Relaxed surfaces of ZnAs2 (C2/c)

Miller indices refer to the conventional cell with roughly a = 11.1 Å, b = 11.1 Å, c = 9.1 Å, beta = 107.8°. A slab's termination, or an adsorbate's site, needn't be the most stable one. Unless it was free, the lattice is the bulk crystal's, which may come from another functional.

A (11-1) slab (32 As and 16 Zn atoms), relaxed in r2SCAN:
48
Lattice="8.0076 0 0 -1.9951 10.394 0 0 0 24.6399" pbc="T T F"
As 1.036 5.095 6.766
As -0.971 8.628 6.768
As 2.99 8.681 6.76
Zn 5 5.284 7.449
Zn 7.035 1.691 7.647
Zn 2.985 1.653 7.661
Zn 1.025 7.395 7.696
As 4.998 7.632 7.683
As 7.082 4.09 7.827
As 0.989 0.388 7.86
As 5.026 0.446 7.869
As 2.95 4.053 7.879
Zn 4.998 7.565 10.108
As 1.032 7.452 10.152
As 1.016 0.571 10.343
As 4.982 0.603 10.346
As 2.974 4.076 10.345
As 7.042 4.146 10.284
Zn 5.053 2.998 11.044
Zn 0.954 2.949 11.106
As -1 6.45 11.067
As 3.028 6.396 11.11
Zn 1.013 9.665 11.119
As 4.999 9.811 11.088
As 4.98 2.868 13.529
Zn -0.953 6.315 13.534
Zn 5 9.992 13.521
As 1.001 2.814 13.573
Zn 2.955 6.266 13.596
As 1.014 9.846 13.551
As 5.035 5.188 14.295
As -1.015 8.693 14.297
As 3.026 8.661 14.294
As 0.967 5.118 14.356
Zn 3.011 1.699 14.531
As 6.977 1.812 14.488
As 0.926 5.174 16.813
As 5.058 5.211 16.761
As 2.982 8.818 16.771
As -0.988 8.875 16.779
Zn 6.983 1.869 16.943
As 3.01 1.632 16.957
Zn 0.973 7.573 16.993
Zn 5.023 7.61 16.979
Zn 3.009 3.98 17.191
As 0.972 0.635 17.872
As 5.019 0.583 17.88
As 6.973 4.169 17.873

A (111) slab (32 As and 16 Zn atoms), relaxed in r2SCAN:
48
Lattice="8.0076 0 0 -1.996 13.113 0 0 0 24.2272" pbc="T T F"
As 3.058 3.033 7.229
Zn 7.009 3.099 7.944
As 1.113 4.356 7.948
As 4.926 4.409 8.066
As -0.937 10.448 8.267
As 2.95 10.507 8.278
Zn 1.051 6.803 8.358
Zn 4.974 6.886 8.408
As -0.956 8.036 8.897
As 2.973 8.125 8.902
Zn 3.009 1.142 9.044
As 7.009 0.927 9.15
Zn 5.019 11.274 9.45
As 0.993 11.539 9.396
As 0.987 4.003 10.362
As 0.984 1.577 10.45
As 5.031 1.589 10.454
As 4.999 4.028 10.485
As 3.027 7.443 11.281
As -1.019 7.457 11.293
Zn 2.935 4.976 11.376
Zn 7.051 5.01 11.359
Zn 1.011 10.783 11.744
As 5.003 10.836 11.917
As 1.008 8.386 12.31
Zn 5 8.438 12.483
Zn 0.956 1.099 12.868
Zn 5.073 1.132 12.851
As -0.978 11.765 12.934
As 2.985 11.778 12.946
As 3.008 2.08 13.742
As 2.976 4.52 13.773
As 7.023 4.531 13.777
As 7.02 2.106 13.865
As 5.018 7.683 14.831
Zn 0.993 7.947 14.777
As 0.998 5.182 15.077
Zn 4.998 4.967 15.183
As 3.038 11.096 15.325
As -1.041 11.185 15.33
Zn 1.037 12.335 15.819
As 3.062 8.714 15.949
Zn 4.961 12.419 15.869
As -1.059 8.773 15.96
As 3.081 1.7 16.161
As 6.894 1.752 16.279
Zn 0.998 3.01 16.284
As 4.949 3.075 16.999

A (10-1) slab (48 As and 24 Zn atoms), relaxed in r2SCAN:
72
Lattice="11.3242 0 0 0 12.0077 0 0 0 26.0511" pbc="T T F"
As 3.654 1.115 6.847
As 2.008 7.119 6.847
As 1.878 2.805 6.931
As 3.784 8.809 6.931
Zn 2.93 4.931 7.418
Zn 2.732 10.935 7.418
As 6.491 3.086 8.787
As 10.495 9.09 8.787
As 5.016 1.143 8.87
As 0.646 7.147 8.87
As 4.847 4.871 8.96
As 0.815 10.875 8.96
As 0.737 2.987 9.092
As 4.925 8.991 9.092
Zn 10.892 5.105 9.372
Zn 6.095 11.109 9.372
Zn 10.995 0.861 9.554
Zn 5.991 6.865 9.554
Zn 3.675 1.051 10.885
Zn 7.635 2.983 10.949
Zn 1.988 7.054 10.885
Zn 9.351 8.987 10.949
As 3.507 5.057 11.046
As 2.155 11.061 11.046
As 9.137 1.03 11.06
As 2.199 2.993 11.061
As 9.155 4.967 11.055
As 7.849 7.034 11.06
As 3.464 8.996 11.061
As 7.831 10.971 11.055
As 4.936 1.018 13.026
As 10.624 1.018 13.026
As 6.387 2.976 13.009
Zn 0.695 3.104 12.986
As 10.6 5.065 13.042
As 0.726 7.022 13.026
As 6.363 7.022 13.026
As 10.6 8.979 13.009
Zn 4.968 9.108 12.986
As 6.387 11.069 13.042
Zn 4.968 4.937 13.065
Zn 0.695 10.94 13.065
As 9.137 1.006 14.991
As 2.155 2.983 15.005
As 7.831 3.074 14.996
As 3.464 5.048 14.99
As 7.849 7.01 14.991
As 3.507 8.987 15.005
As 9.155 9.077 14.996
As 2.199 11.052 14.99
Zn 9.351 5.057 15.102
Zn 7.635 11.061 15.102
Zn 3.675 0.986 15.166
Zn 1.988 6.99 15.166
Zn 10.995 1.175 16.497
Zn 5.991 7.179 16.497
Zn 6.095 2.935 16.679
Zn 10.892 8.939 16.679
As 4.925 5.053 16.959
As 0.737 11.057 16.959
As 0.815 3.169 17.092
As 4.847 9.173 17.092
As 5.016 0.894 17.181
As 0.646 6.898 17.181
As 10.495 4.954 17.264
As 6.491 10.958 17.264
Zn 2.732 3.11 18.634
Zn 2.93 9.113 18.634
As 3.784 5.235 19.12
As 1.878 11.239 19.12
As 3.654 0.921 19.204
As 2.008 6.925 19.204

A (110) slab (32 As and 16 Zn atoms), relaxed in r2SCAN:
48
Lattice="8.0076 0 0 -1.9956 8.7103 0 0 0 28.6062" pbc="T T F"
As 2.892 2.919 6.789
As 7.135 2.952 6.776
As 1.023 4.493 7.061
Zn 5.007 3.931 7.476
As 2.977 1.276 8.602
As 7.049 1.305 8.58
Zn 0.994 0.005 8.894
Zn 5.028 0.079 8.854
Zn 1.025 5.065 9.385
As 4.989 5.367 9.459
As -0.934 6.555 9.943
As 2.938 6.628 9.944
As 3.036 2.054 10.947
As 6.988 2.083 10.927
Zn 4.999 3.599 11.132
As 1.017 3.419 11.162
As -1.015 7.455 12.212
As 3.032 7.539 12.222
Zn 2.961 0.101 12.494
Zn 7.054 0.152 12.491
Zn 1.014 4.247 13.433
As 4.99 4.369 13.453
As -0.985 5.669 13.872
As 2.985 5.722 13.858
As 3.028 1.154 14.748
As 6.998 1.207 14.735
As 1.023 2.507 15.153
Zn 4.998 2.629 15.173
Zn -1.042 6.724 16.115
Zn 3.052 6.775 16.112
As 0.985 8.047 16.385
As 5.032 8.131 16.394
As 4.995 3.457 17.444
Zn 1.014 3.277 17.474
As -0.975 4.793 17.679
As 2.977 4.822 17.66
As 3.075 0.248 18.662
As 6.947 0.32 18.663
As 1.023 1.508 19.147
Zn 4.987 1.811 19.222
Zn 5.019 6.871 19.712
Zn 0.985 6.797 19.752
As -1.036 5.571 20.026
As 3.035 5.6 20.004
Zn 1.006 2.945 21.131
As 4.989 2.383 21.545
As 6.885 3.924 21.83
As 3.121 3.957 21.817
